Relaxed structures: amorphous Ge11Se60S29

A learned potential made each cell by melting and quenching, and DFT then relaxed it at 0 K.

A cell of the glass, with its volume free (11 Ge, 29 S and 60 Se atoms), relaxed in r2SCAN+rVV10:
100
Lattice="14.4588 0 0 0 14.4588 0 0 0 14.4588" pbc="T T T"
S 12.625 0.882 0.069
S 11.59 7.903 0.082
Se 8.362 6.314 0.272
Se 2.794 10.531 0.336
Ge 10.893 11.262 0.33
S 13.588 8.251 0.353
Se 7.69 0.384 0.452
S 13.079 11.669 0.584
Se 0.974 3.213 0.9
S 2.869 14.301 0.989
S 5.949 3.587 1.335
Se 3.166 8.371 1.425
Ge 14.215 1.271 1.605
S 8.789 7.891 1.608
Se 11.751 5.059 1.67
Se 1.038 13.789 2.135
Ge 7.262 1.989 2.163
Ge 13.82 4.115 2.381
Se 9.89 11.49 2.507
Se 4.275 0.289 2.611
S 9.414 2.353 2.768
Se 5.572 12.768 2.757
S 11.038 13.346 2.955
S 13.165 2.199 3.352
Se 4.142 11.093 3.459
S 0.363 5.669 3.633
Se 12.381 8.701 3.684
Se 8.251 7.182 3.841
Se 6.867 9.129 3.823
S 12.838 12.793 3.765
Se 11.107 5.084 3.948
S 3.842 4.515 4.057
S 6.508 1.514 4.204
Se 4.36 6.622 4.185
Ge 12.94 6.515 4.511
Ge 8.669 1.659 4.77
Se 1.334 8.823 4.946
Se 10.569 8.928 5.137
S 3.985 11.076 5.707
Se 9.399 14.08 5.725
Se 2.888 7.371 5.909
Se 7.429 10.082 5.886
Se 1.826 10.962 5.955
Se 12.964 13.176 5.975
Se 14.442 0.544 6.053
Se 4.638 3.836 6.058
Se 3.827 0.182 6.322
Se 7.568 6.535 6.406
Se 9.013 3.281 6.482
Se 2.955 2.341 6.663
Se 13.325 2.515 6.741
S 13.196 6.515 6.715
Se 11.894 10.286 6.664
Se 11.002 6.341 7.19
Se 6.404 8.371 7.158
Se 7.569 14.229 7.236
Ge 7.988 1.964 8.175
S 10.507 11.071 8.175
Se 4.733 14.397 8.535
S 11.049 4.709 8.702
Se 2.036 8.665 8.725
Se 1.283 0.523 8.87
S 5.986 2.852 8.876
Ge 14.109 2.277 8.97
Se 14.2 8.87 9.033
Se 2.418 4.908 9.114
Se 5.545 11.016 9.095
S 10.915 0.719 9.246
S 6.428 4.838 9.192
S 4.006 12.561 9.481
Se 8.974 8.227 9.665
Se 10.652 9.912 10.029
Se 0.32 4.252 10.112
Se 9.216 1.827 10.181
Se 2.729 6.937 10.198
S 7.277 11.618 10.343
Se 11.685 5.784 10.518
S 14.023 10.558 10.471
Se 12.555 1.358 10.557
Se 2.564 1.276 10.719
Se 9.652 6.706 11.296
Ge 6.211 4.959 11.423
S 6.225 7.183 11.818
S 7.324 10.415 11.993
Se 11.529 13.004 11.971
Se 0.857 10.042 12.172
Se 0.993 1.31 12.422
Se 4.252 3.973 12.359
S 7.747 3.818 12.579
Se 0.916 13.382 12.734
Se 0.238 7.887 12.944
Se 4.105 10.6 12.93
Se 5.817 0.597 13.507
S 10.683 9.43 13.498
S 9.949 12.831 13.506
Se 6.275 11.424 13.632
Ge 13.198 13.388 13.62
Ge 5.959 2.951 13.652
Se 5.979 7.152 13.989
Se 3.437 6.836 14.237

A cell of the glass, with its volume free (11 Ge, 29 S and 60 Se atoms), relaxed in r2SCAN+rVV10:
100
Lattice="14.3953 0 0 0 14.3953 0 0 0 14.3953" pbc="T T T"
S 0.619 11.122 0.313
S 6.623 10.819 0.388
S 10.235 4.064 0.642
Se 6.188 4.316 0.608
Se 2.215 8.022 0.947
Se 10.901 7.536 1.032
Se 10.252 11.217 0.976
Se 9.2 5.95 1.249
S 4.698 13.602 1.161
Se 6.576 2.208 1.542
S 2.7 2.183 1.679
Se 4.343 8.689 1.682
Se 0.195 4.86 1.793
Se 0.612 9.509 1.82
Se 4.347 5.078 1.899
Se 7.508 9.931 2.183
Se 9.673 0.998 2.314
Ge 3.482 0.328 2.667
Se 13.103 0.892 2.998
Se 12.167 7.2 2.979
S 1.751 13.342 3.039
S 8.188 2.434 3.067
Se 5.035 6.92 3.132
S 9.104 13.554 3.39
Se 1.435 5.584 3.572
Se 12.726 3.044 3.691
Se 12.635 11.155 3.655
Se 6.558 11.311 3.917
Se 5.043 1.104 4.319
Ge 11.64 9.073 4.309
Se 0.416 14.338 4.439
Se 1.981 3.53 4.745
S 9.471 9.468 4.698
S 8.783 5.862 4.874
Se 5.695 9.585 5.243
Se 10.917 2.735 5.326
Se 10.101 13.56 5.339
Se 5.937 4.026 5.374
Ge 13.858 10.606 5.637
S 1.626 10.099 5.723
Se 10.525 4.915 5.977
S 12.911 8.63 6.086
Ge 3.717 4.381 6.151
Se 2.58 12.035 6.247
Se 7.137 5.9 6.289
Se 4.449 0.294 6.453
S 8.755 0.484 6.541
Se 3.18 6.63 6.72
Se 5.884 12.852 6.806
Ge 9.214 9.42 6.918
S 13.356 12.171 7.126
Se 0.021 4.422 7.243
Se 6.868 9.795 7.283
S 10.036 7.477 7.708
S 0.731 0.672 7.756
Ge 0.989 12.802 7.849
S 7.671 13.735 7.812
Se 3.47 3.174 8.21
Ge 1.438 6.038 8.279
Se 10.037 11.19 8.312
Se 11.664 2.377 8.556
Se 12.534 4.53 8.736
Se 0.43 8.132 8.827
Se 8.519 3.296 9.113
S 4.975 4.48 9.218
Se 11.849 9.982 9.235
S 0.701 1.337 9.708
Se 4.92 0.114 9.821
Se 10.598 8.095 9.764
Se 1.257 12.082 10.079
S 12.141 13.64 10.147
S 9.386 5.031 10.188
Se 6.46 3.27 10.255
Se 4.497 8.854 10.254
S 2.031 5.482 10.379
Se 11.505 1.292 10.724
Ge 14.287 13.906 10.734
Se 5.955 12.659 10.851
Se 5.749 6.991 10.996
Ge 1.22 7.478 10.972
S 3.49 1.174 11.062
Se 8.115 13.577 11.152
Se 10.785 4.241 11.673
Se 8.721 10.421 11.757
Se 2.838 8.966 11.899
Se 4.449 2.398 12.712
Se 13.923 7.249 12.687
Se 8.786 8.313 12.837
S 14.213 5.067 13.008
S 0.017 14.208 12.958
S 0.665 1.757 13.135
Se 6.546 7.662 13.077
S 9.487 3.369 13.31
Se 13.343 10.903 13.269
S 8.322 13.801 13.33
Ge 8.505 11.599 13.818
Ge 2.736 1.37 14.001
Se 11.798 12.464 14.085
Se 3.078 13.408 14.054
S 1.403 4.776 14.203

A cell of the glass, with its volume free (11 Ge, 29 S and 60 Se atoms), relaxed in r2SCAN+rVV10:
100
Lattice="14.4605 0 0 0 14.4605 0 0 0 14.4605" pbc="T T T"
S 4.534 12.556 0.14
Se 4.01 1.677 0.247
Se 8.067 13.845 0.175
S 13.993 7.466 0.525
Se 3.001 8.651 0.592
Ge 6.358 5.386 0.679
Se 3.021 14.079 0.752
Se 7.028 7.665 0.874
Se 13.819 13.006 0.941
S 10.442 2.292 1.018
Se 11.652 12.031 1.109
S 4.199 5.174 1.243
S 10.32 5.892 1.389
Ge 9.402 0.467 1.826
Se 4.99 11.191 1.795
Se 13.323 4.304 1.871
Se 0.908 3.116 1.972
S 0.631 11.588 2.003
S 7.199 3.864 2.102
Ge 9.432 3.975 2.154
Ge 3.916 7.166 2.225
S 13.86 6.429 2.271
Se 10.671 13.174 2.887
Se 6.043 7.897 2.994
Se 10.106 9.073 2.974
Se 6.804 12.002 3.094
S 9.94 6.954 3.232
Se 12.432 9.56 3.416
Se 8.006 0.994 3.674
Se 4.045 2.132 3.761
S 2.567 6.914 3.979
Se 1.95 9.078 4.146
Se 0.611 12.161 4.139
Ge 1.073 3.302 4.343
S 10.134 4.029 4.279
Se 2.888 12.775 4.448
S 3.212 3.957 4.68
Se 13.689 4.694 4.932
Ge 9.65 1.99 5.036
Se 5.908 13.094 4.956
Ge 2.908 0.587 5.197
Se 12.797 8.142 5.251
Se 11.606 0.693 5.411
S 0.835 1.351 5.45
S 6.272 5.22 5.846
Se 2.644 9.677 6.267
Se 8.198 5.958 6.56
Se 5.969 11.525 6.784
S 13.436 9.574 6.873
S 4.091 0.517 7.136
Se 5.711 3.533 7.179
Se 13.801 5.561 7.203
Se 8.855 2.203 7.255
Se 9.394 12.409 7.27
Se 1.008 12.841 7.361
S 11.626 5.414 7.464
Ge 10.897 1.083 7.643
Se 0.865 8.77 7.593
Se 2.211 3.716 7.985
S 8.571 9.228 8.096
Se 7.213 12.794 8.211
Se 7.469 7.374 8.354
Ge 2.412 14.427 8.479
S 12.437 2.465 8.6
S 4.232 4.385 8.6
Se 10.608 13.534 8.918
Se 13.839 12.427 8.962
S 11.368 4.123 9.054
Se 10.571 9.064 9.085
Se 1.467 1.987 9.391
Se 4.445 8.953 9.714
Se 0.197 10.699 10.409
Se 3.018 13.188 10.421
Se 13.842 6.809 10.484
Se 0.286 4.661 10.821
S 5.014 14.036 10.901
Se 4.828 1.765 11.026
Se 9.656 5.872 10.988
Se 2.745 7.946 11.062
Se 5.049 10.693 11.171
Se 11.985 0.974 11.27
Ge 9.813 9.171 11.326
S 8.518 0.769 11.439
S 10.074 2.113 11.453
S 3.424 5.889 11.451
Se 5.623 6.411 11.786
Ge 11.837 6.504 11.784
S 8.441 7.483 11.895
Se 8.697 11.178 11.911
S 14.397 11.731 12.317
Se 12.132 11.926 12.283
Se 3.134 2.15 12.578
Se 11.683 8.684 12.734
Se 6.724 10.184 12.738
Se 6.546 4.587 12.903
Se 12.19 4.526 13.044
S 14.404 4.462 12.982
S 7.536 0.985 13.22
Se 11.708 14.036 13.163
Se 1.525 7.052 14.124

A cell of the glass, with its volume free (11 Ge, 29 S and 60 Se atoms), relaxed in r2SCAN+rVV10:
100
Lattice="14.4915 0 0 0 14.4915 0 0 0 14.4915" pbc="T T T"
Se 6.609 1.443 0.05
Se 6.77 11.057 0.275
Se 3.808 8.797 0.398
Se 0.123 11.104 0.593
Se 3.089 6.57 0.655
S 10.889 9.966 0.682
S 0.903 2.321 0.895
Se 10.626 12.083 1.083
Ge 0.836 7.123 1.23
Se 2.716 3.441 1.255
Se 6.759 3.237 1.534
Se 9.173 8.901 1.627
Se 8.92 4.145 1.714
S 13.734 12.556 2.061
S 14.459 5.275 2.207
Se 7.13 13.544 2.337
S 12.583 6.018 2.379
Ge 4.167 9.034 2.722
Se 0.786 8.898 2.85
Se 12.085 2.571 2.975
Se 3.929 11.378 3.094
Se 2.414 14.207 3.073
S 3.473 2.664 3.344
S 5.966 7.936 3.436
Se 9.994 3.445 3.669
Se 0.735 12.724 3.666
S 9.64 8.94 3.785
S 2.526 8.082 3.947
Se 8.74 14.181 3.946
S 12.26 0.619 3.992
Ge 5.941 12.256 3.95
S 1.924 1.726 4.115
Se 10.212 6.918 4.451
Se 12.511 6.894 4.477
S 7.422 10.924 4.925
Ge 6.208 9.095 5.334
S 5.25 13.841 5.363
Se 1.206 4.528 5.697
Ge 7.299 0.109 5.828
S 12.47 3.679 5.841
Se 11.189 12.237 5.852
Ge 12.604 1.43 6.089
S 7.223 2.313 6.226
S 13.285 12.469 6.381
Se 3.297 5.322 6.476
Se 4.2 9.513 6.539
Se 7.502 7.684 6.703
Se 0.195 1.038 7.154
Se 3.706 1.403 7.191
S 10.812 1.185 7.408
Ge 0.456 3.371 7.679
Se 10.739 9.507 7.675
Se 7.948 13.311 7.722
Ge 10.294 13.54 7.672
Se 1.663 11.643 7.789
Se 12.73 4.145 8.02
Se 11.422 7.306 8.02
Se 13.947 10.93 7.964
Ge 3.644 3.627 8.073
Se 5.343 10.578 8.326
Ge 6.684 2.223 8.399
Ge 7.108 9.004 8.618
Se 0.425 6.951 8.694
Se 5.091 0.52 8.884
S 5.616 4.124 8.983
S 1.817 3.665 9.41
Se 9.159 10.017 9.359
S 1.931 13.059 9.477
Se 8.686 2.138 9.711
S 1.916 8.181 9.705
Se 12.849 7.211 9.877
Se 10.927 12.76 9.853
S 8.246 6.462 10.262
S 6.546 7.587 10.282
Se 12.871 14 10.263
Se 2.471 11.794 11.209
S 7.814 0.916 11.298
S 12.244 1.299 11.399
S 4.128 5.854 11.441
Se 6.943 11.763 11.361
Se 9.716 7.437 11.629
Se 2.488 7.353 11.687
Se 0.448 10.677 11.657
Se 3.624 2.074 11.864
Se 1.364 1.409 12.023
Se 6.755 2.541 12.436
Se 5.479 13.453 12.389
S 11.029 4.318 12.679
Se 6.503 9.926 12.692
Se 14.282 5.64 12.82
Se 3.717 4.199 12.882
Se 13.723 12.077 13.05
S 12.339 0.828 13.392
Se 9.724 5.955 13.436
Se 9.498 13.085 13.674
S 12.744 4.348 13.761
Se 13.98 7.745 13.87
Se 1.376 0.512 14.193
Se 10.264 0.721 14.158
Se 4.825 12.344 14.353

A cell of the glass, with its volume free (11 Ge, 29 S and 60 Se atoms), relaxed in r2SCAN+rVV10:
100
Lattice="14.4308 0 0 0 14.4308 0 0 0 14.4308" pbc="T T T"
Se 8.932 9.338 0.301
Ge 7.983 0.986 0.35
Se 4.72 6.637 0.62
Ge 12.269 5.877 0.911
Se 9.904 5.524 1.051
Se 2.613 5.9 1.346
S 13.323 12.566 1.298
Se 2.958 2.896 1.445
S 12.863 7.973 1.424
Se 3.54 0.531 1.464
Se 2.255 9.058 1.531
Se 9.297 13.819 1.546
Se 6.38 2.075 1.752
Se 6.862 4.349 2.011
Se 5.547 9.682 1.982
Se 7.774 9.023 2.331
Se 5.33 12.054 2.279
S 14.057 11.045 2.422
Se 1.869 11.184 2.417
S 12.706 4.642 2.757
S 1.904 14.34 2.782
S 0.272 4.853 3.115
Ge 2.579 7.541 3.424
Se 9.762 2.474 3.57
S 3.435 3.134 3.596
Ge 7.972 3.96 4.056
S 4.536 6.603 4.143
S 12.349 13.877 4.233
Ge 2.225 1.434 4.419
Se 0.659 6.573 4.504
Se 4.533 12.377 4.484
S 8.913 5.919 4.58
Se 0.026 2.093 4.935
Se 10.29 13.534 4.925
S 7.33 14.346 4.876
Se 2.633 9.239 5.351
S 10.121 11.386 5.45
Se 10.92 2.875 5.569
S 6.425 12.679 5.63
Se 6.44 3.179 5.745
Ge 4.591 8.076 5.826
Se 6.676 9.285 5.82
Se 13.757 10.978 5.85
Ge 13.647 0.069 5.966
Ge 10.365 5.139 6.082
Se 3.588 0.394 6.151
S 7.518 1.352 6.326
Se 0.832 12.735 6.305
Se 11.927 6.877 6.478
Se 1.17 4.133 7.081
Se 7.748 7.578 7.06
S 12.172 0.563 7.645
Se 9.708 11.23 7.583
S 13.182 10.098 7.798
Se 4.644 7.137 8.036
Se 4.113 11.221 7.994
S 1.002 2.322 8.241
Se 9.561 4.852 8.305
Se 2.953 1.159 8.381
Se 2.297 7.247 8.435
Ge 11.105 6.611 8.705
Se 11.802 11.517 8.708
S 1.862 5.223 8.995
Se 2.049 10.878 9.005
S 8.714 14.405 9.063
Se 4.963 13.158 9.254
Se 4.443 2.843 9.389
Se 7.961 8.105 9.35
S 12.928 0.111 9.475
S 10.129 8.446 9.583
Se 8.01 1.882 9.834
S 12.97 6.159 9.869
Se 12.991 2.091 10.525
Se 5.841 1.561 10.76
Se 2.522 9.594 10.876
Se 9.656 13.517 10.913
S 9.087 11.424 10.951
Se 3.37 13.2 11.003
Se 6.412 5.405 11.162
Se 0.713 2.211 11.433
S 10.149 5.225 11.65
Se 4.155 5.82 11.633
Se 6.959 11.252 11.636
Ge 12.08 6.308 11.917
Se 3.705 11.302 12.268
S 11.849 8.457 12.593
S 7.177 4.379 12.989
Se 4.185 7.697 13.02
Se 7.884 8.013 13.12
S 9.385 2.137 13.447
Se 13.419 5.058 13.432
Ge 8.883 5.85 13.379
Se 0.524 1.416 13.631
Se 1.23 13.597 13.598
Se 6.27 14.272 13.56
S 13.848 12.335 13.747
Se 7.085 12.039 13.807
Se 13.611 8.655 13.901
Se 11.326 1.154 13.969
S 10.569 13.551 14.177

A cell of the glass, with its volume free (11 Ge, 29 S and 60 Se atoms), relaxed in r2SCAN+rVV10:
100
Lattice="14.5811 0 0 0 14.5811 0 0 0 14.5811" pbc="T T T"
S 10.74 11.252 0.23
Se 2.355 4.729 0.283
Ge 12.061 6.014 0.375
Ge 5.469 10.785 0.435
Se 13.781 0.407 0.651
Ge 6.625 7.534 0.694
S 1.032 13.74 0.659
Se 13.681 9.022 0.98
Ge 11.277 9.299 1.163
Se 4.321 7.359 1.323
Se 0.162 2.398 1.392
S 7.088 9.584 1.44
S 4.052 0.301 1.495
Se 3.448 11.035 1.63
Se 12.092 12.351 1.619
Se 9.089 14.255 1.577
Se 8.174 6.144 1.901
Ge 2.074 14.487 2.539
S 5.655 3.811 2.585
S 12.453 6.472 2.584
Se 10.589 1.125 2.661
S 14.505 6.369 2.772
Se 5.619 14.081 2.836
S 8.645 12.758 3.126
Se 9.282 2.953 3.316
S 10.516 9.445 3.272
S 0.805 1.558 3.352
Ge 10.648 11.702 3.399
S 14.339 11.059 3.488
Ge 4.338 12.173 3.489
Se 3.738 3.702 3.562
Se 6.724 5.507 3.617
S 0.295 4.631 3.77
Se 5.289 8.665 4.288
Se 13.725 12.923 4.517
Se 2.442 13.184 4.486
Se 0.943 9.827 4.872
Se 4.268 1.915 5.096
Se 5.568 10.869 5.058
Se 8.273 2.352 5.366
Se 3.508 7.674 5.475
Se 11.662 12.285 5.469
S 13.985 8.393 5.572
Se 1.041 5.116 5.803
S 8.768 11.233 5.933
Se 6.506 13.896 6.632
Se 4.366 5.851 6.688
S 9.919 2.481 6.817
Se 9.731 9.499 6.811
Se 8.112 7.794 6.96
S 13.935 5.341 7.152
S 13.108 9.34 7.159
Se 3.927 2.415 7.326
S 10.176 4.483 7.301
Se 8.421 12.866 7.462
Se 4.584 12.933 7.581
Se 1.924 1.291 7.902
Se 13.426 3.282 7.984
S 0.724 2.782 8.992
Se 4.611 6.292 8.974
Se 13.905 8.471 8.981
Se 1.529 9.481 9.097
S 9.828 4.694 9.292
Ge 8.15 7.618 9.334
S 12.922 12.001 9.277
Se 11.677 1.117 9.438
Se 7.701 5.286 9.709
Se 4.465 13.987 9.714
S 2.591 6.154 9.885
Se 6.57 9.323 9.878
Se 2.503 11.837 9.973
Se 10.325 7.988 10.264
Ge 12.782 13.997 10.365
S 7.984 14.198 10.48
Se 9.893 10.29 10.705
Se 2.271 8.077 10.856
Se 6.21 12.884 10.855
S 0.38 14.524 10.901
Ge 12.115 11.128 11.165
Se 1.303 12.729 11.722
Se 2.172 2.934 11.788
Se 13.687 5.039 11.977
Se 13.627 9.5 12.066
S 7.027 2.369 12.177
Ge 6.618 9.482 12.248
Se 8.46 0.615 12.337
Se 11.824 13.101 12.398
Se 14.506 2.89 12.477
Se 9.74 4.493 12.862
Se 8.089 11.281 12.941
Se 7.082 7.266 12.956
S 4.615 9.984 13.089
S 13.948 6.325 13.739
Se 3.399 2.948 13.807
Se 7.69 3.656 13.777
S 14.182 10.459 13.993
S 3.274 6.59 14.13
Se 10.313 7.559 14.421
Se 6.701 12.677 14.37
Se 11.22 3.819 14.556
